Relaxed point defects in ThBe4N4 (P4/nbm)

Each is one defect in a periodic cell, named by the atoms that it adds and removes. Nearby atoms may have rearranged, and its site needn't be the most stable one. Unless it was free, the lattice is the bulk crystal's, which may come from another functional.

One N vacancy (Be32N31Th8, net moment 1 μB), relaxed in r2SCAN:
71
Lattice="5.6137 5.6137 -5.3211 5.6137 -5.6137 -5.3211 -5.6137 -5.6137 -5.3211" pbc="T T T"
N 5.117 -5.132 -14.454
Be 2.183 -6.248 -12.586
Be 4.995 -4.995 -12.581
Be 3.448 -3.438 -12.573
Be 6.267 -2.2 -12.594
N 2.316 -7.929 -12.218
N 5.135 -3.311 -12.155
N 7.958 -2.344 -12.22
N 3.306 -5.127 -12.149
N 2.331 -2.314 -12.141
Th 1.397 -9.817 -10.668
Th 4.203 -7.011 -10.668
Th 1.438 -4.224 -10.626
Th 7.01 -4.215 -10.634
Th 4.216 -1.391 -10.649
Th 9.829 -1.397 -10.634
N 6.098 -2.306 -9.153
N 7.92 -0.484 -9.153
N 0.512 -7.949 -9.144
N 2.335 -6.125 -9.144
N -0.479 -5.135 -9.138
N 5.132 -5.117 -9.133
N 3.304 -3.306 -9.133
N 0.507 -2.315 -9.13
N 2.322 -0.479 -9.132
N 5.089 0.525 -9.128
Be 2.218 -7.832 -8.764
Be -0.612 -9.063 -8.707
Be 0.65 -6.263 -8.718
Be 3.45 -5.001 -8.707
Be -0.62 -3.444 -8.729
Be 4.984 -3.433 -8.72
Be 2.188 -2.179 -8.711
Be 7.799 -2.186 -8.712
Be 0.644 -0.623 -8.713
Be 6.234 -0.62 -8.712
Be 9.047 0.63 -8.72
Be 3.461 0.544 -8.58
Be 5.07 2.153 -8.58
Be 2.2 -6.267 -7.273
Be -3.421 -6.24 -7.268
Be -0.61 -5.003 -7.278
Be 4.995 -4.995 -7.26
Be -2.17 -3.444 -7.261
Be 3.438 -3.448 -7.252
Be 0.626 -2.193 -7.268
Be 6.248 -2.183 -7.265
Be 2.17 -0.659 -7.199
Be 4.999 0.615 -7.191
Be 3.48 2.134 -7.187
Be 6.273 3.443 -7.199
N 0.511 -6.125 -6.837
N -2.301 -5.123 -6.835
N 3.311 -5.135 -6.834
N -0.491 -3.313 -6.835
N 5.127 -3.306 -6.828
N 2.314 -2.331 -6.82
N 0.501 -0.501 -6.827
N 6.117 -0.503 -6.84
N 3.318 0.452 -6.785
N 5.162 2.295 -6.785
Th 1.391 -4.216 -5.328
Th 4.224 -1.438 -5.305
N 3.31 2.304 -3.852
N 3.306 -3.304 -3.812
N 0.479 -2.322 -3.811
N 2.315 -0.507 -3.809
Be 2.179 -2.188 -3.39
Be 0.623 -0.644 -3.392
Be 3.444 0.62 -3.408
N 0.501 -0.501 -1.506
